Relaxed surfaces of LiSbTe2 (R-3m)

Miller indices refer to the conventional cell with roughly a = 4.3 Å, c = 21.2 Å. A slab's termination, or an adsorbate's site, needn't be the most stable one. Unless it was free, the lattice is the bulk crystal's, which may come from another functional.

A (0001) slab (2 Li, 2 Sb and 4 Te atoms), relaxed in r2SCAN with the first 4 atoms held:
8
Lattice="4.3242 0 0 -2.1621 3.7449 0 0 0 26.7098" pbc="T T F"
Sb 2.162 1.248 10.681
Te 0 0 12.487
Li 0 2.497 14.223
Te 2.162 1.248 15.959
Li 0 0 7.812
Te 0 2.497 8.662
Sb 0 0 17.881
Te 0 2.497 19.557

A (10-14) slab (5 Li, 5 Sb and 10 Te atoms), relaxed in r2SCAN:
20
Lattice="4.3242 0 0 0 8.666 0 0 0 26.5631" pbc="T T F"
Te 0 4.458 7.168
Sb 2.162 2.022 7.268
Te 0 8.664 7.25
Li 2.162 6.319 7.352
Te 2.162 2.186 10.089
Sb 0 4.464 10.072
Li 0 0.084 10.156
Te 2.162 6.576 10.226
Te 0 0.034 13.191
Li 2.162 2.158 13.282
Sb 2.162 6.491 13.282
Te 0 4.281 13.372
Te 2.162 6.405 16.337
Li 0 4.231 16.407
Te 2.162 2.13 16.474
Sb 0 8.517 16.491
Li 2.162 6.662 19.211
Sb 2.162 2.294 19.296
Te 0 4.318 19.313
Te 0 8.524 19.395

A (10-17) slab (14 Li, 14 Sb and 28 Te atoms), relaxed in r2SCAN with the first 26 atoms held:
56
Lattice="8.6485 0 0 -2.1621 11.2482 0 0 0 30.787" pbc="T T F"
Li 0 5.818 11.856
Li 4.324 5.818 11.856
Te 2.162 3.756 12.419
Te 6.486 3.756 12.419
Sb 0 1.649 13.035
Sb 4.324 1.649 13.035
Te 0 10.791 13.652
Te 4.324 10.791 13.652
Li 2.162 8.728 14.214
Li 6.486 8.728 14.214
Te 0 6.665 14.777
Te 4.324 6.665 14.777
Sb 2.162 4.558 15.393
Sb 6.486 4.558 15.393
Te 0 2.452 16.01
Te 4.324 2.452 16.01
Li 2.162 0.389 16.573
Li 6.486 0.389 16.573
Te 2.162 9.574 17.135
Te 6.486 9.574 17.135
Sb 0 7.467 17.752
Sb 4.324 7.467 17.752
Te 2.162 5.361 18.368
Te 6.486 5.361 18.368
Li 0 3.298 18.931
Li 4.324 3.298 18.931
Li 6.491 10.864 7.61
Te 0.008 9.27 7.682
Te 4.316 9.284 7.677
Sb 6.479 7.342 8.334
Sb 2.153 6.832 8.535
Te 0.005 5.017 9.007
Te 4.31 5.028 9.054
Li 2.151 3.266 9.618
Li 6.471 3.079 9.686
Te -0.017 1.037 9.983
Te 4.329 0.971 10.032
Sb 0.027 10.104 10.504
Sb 4.304 10.163 10.487
Te 6.495 7.954 11.11
Te 2.145 7.991 11.159
Te 6.503 1.125 19.628
Te 2.153 1.162 19.677
Sb 2.182 10.201 20.3
Sb 6.46 10.26 20.283
Te 0.017 8.08 20.804
Te 4.32 8.146 20.755
Li 2.178 6.038 21.101
Li 6.498 5.85 21.169
Te 4.338 4.089 21.733
Te -0.005 4.099 21.78
Sb 6.496 2.284 22.252
Sb 2.169 1.774 22.453
Te 2.171 11.081 23.11
Te 6.478 11.095 23.105
Li -0.005 9.501 23.177

A (10-11) slab (8 Li, 8 Sb and 16 Te atoms), relaxed in r2SCAN with the first 14 atoms held:
32
Lattice="7.51 0 0 2.4899 8.2823 0 0 0 29.0323" pbc="T T F"
Te 6.288 0.367 11.744
Te 7.533 4.509 11.744
Li 1.245 1.883 12.672
Li 2.49 6.025 12.672
Te 3.712 3.399 13.6
Te 4.957 7.541 13.6
Sb 5 0.755 14.516
Sb 6.245 4.896 14.516
Te 7.533 2.251 15.432
Te 8.778 6.392 15.432
Li 2.49 3.767 16.36
Li 3.735 7.908 16.36
Te 3.712 1.142 17.288
Te 4.957 5.283 17.288
Sb 5.394 5.15 7.413
Te 6.299 2.598 8.076
Te 7.583 6.713 8.094
Li 8.512 4.137 9.051
Li 0.255 0.055 9.34
Te 3.745 5.635 9.709
Te 2.474 1.547 10.03
Sb 5.024 2.93 10.809
Sb 6.267 7.249 10.781
Sb 6.221 2.72 18.224
Sb 7.468 6.684 18.252
Te 1.261 4.103 19.002
Te 7.5 0.016 19.323
Li 3.48 5.596 19.693
Li 2.733 1.514 19.981
Te 6.152 7.22 20.938
Te 4.946 3.052 20.956
Sb 5.851 0.501 21.619
